Relaxed crystal structures

Hf2Fe9Ge4Si2 (R-3m), relaxed in r2SCAN:
{"group": "R-3m", "cell": {"a": 5.057, "c": 30.869}, "sites": [["Hf", "6c", 0, 0, 0.0539], ["Fe", "9e", 0.5, 0, 0], ["Fe", "18h", 0.4953, 0.5047, 0.1266], ["Ge", "6c", 0, 0, 0.1417], ["Ge", "6c", 0, 0, 0.2704], ["Si", "6c", 0, 0, 0.3955]]}

HfFe9Ge4Si2Bi (R3m), relaxed in r2SCAN:
{"group": "R3m", "cell": {"a": 5.097, "c": 31.681}, "sites": [["Hf", "3a", 0, 0, 0.942], ["Bi", "3a", 0, 0, 0.0366], ["Fe", "9b", 0.5, 0.5, -0.0008], ["Fe", "9b", 0.495, 0.505, 0.1329], ["Fe", "9b", 0.5022, 0.4978, 0.8762], ["Ge", "3a", 0, 0, 0.1415], ["Ge", "3a", 0, 0, 0.8603], ["Ge", "3a", 0, 0, 0.4008], ["Ge", "3a", 0, 0, 0.7345], ["Si", "3a", 0, 0, 0.2715], ["Si", "3a", 0, 0, 0.6052]]}

Sc2Fe9Ga4Si2 (R-3m), relaxed in r2SCAN:
{"group": "R-3m", "cell": {"a": 5.036, "c": 31.203}, "sites": [["Sc", "6c", 0, 0, 0.0526], ["Fe", "9e", 0.5, 0, 0], ["Fe", "18h", 0.4941, 0.5059, 0.1277], ["Ga", "6c", 0, 0, 0.1415], ["Ga", "6c", 0, 0, 0.2688], ["Si", "6c", 0, 0, 0.3958]]}
